Relaxed crystal structures

TlReO4 (I41/a), relaxed in r2SCAN:
{"group": "I4_1/a", "origin": 2, "cell": {"a": 5.852, "c": 12.785}, "sites": [["Re", "4a", 0, 0.25, 0.125], ["Tl", "4b", 0, 0.25, 0.625], ["O", "16f", 0.1218, 0.0396, 0.2023]]}

Tl3ReO5 (P63mc), relaxed in r2SCAN:
{"group": "P6_3mc", "cell": {"a": 8.219, "c": 6.47}, "sites": [["Tl", "6c", 0.1427, 0.8573, 0.25], ["Re", "2b", "1/3", "2/3", 0.71], ["O", "2a", 0, 0, 0.014], ["O", "2b", "1/3", "2/3", -0.0238], ["O", "6c", 0.4482, 0.5518, 0.6201]]}

NaRe2O7 (I4/mmm), relaxed in r2SCAN:
{"group": "I4/mmm", "cell": {"a": 3.788, "c": 16.628}, "sites": [["Na", "2b", 0.5, 0.5, 0], ["Re", "4e", 0, 0, 0.1208], ["O", "2a", 0, 0, 0], ["O", "4e", 0, 0, 0.2224], ["O", "8g", 0, 0.5, 0.1098]]}

AgRe2O6 (P4/mmm), relaxed in r2SCAN:
{"group": "P4/mmm", "cell": {"a": 3.8, "c": 7.641}, "sites": [["Ag", "1a", 0, 0, 0], ["Re", "2h", 0.5, 0.5, 0.2584], ["O", "1c", 0.5, 0.5, 0], ["O", "1d", 0.5, 0.5, 0.5], ["O", "4i", 0, 0.5, 0.2529]]}

NaRe2O6 (P4/mmm), relaxed in PBEsol:
{"group": "P4/mmm", "cell": {"a": 3.789, "c": 7.588}, "sites": [["Na", "1a", 0, 0, 0], ["Re", "2h", 0.5, 0.5, 0.256], ["O", "1c", 0.5, 0.5, 0], ["O", "1d", 0.5, 0.5, 0.5], ["O", "4i", 0, 0.5, 0.2491]]}
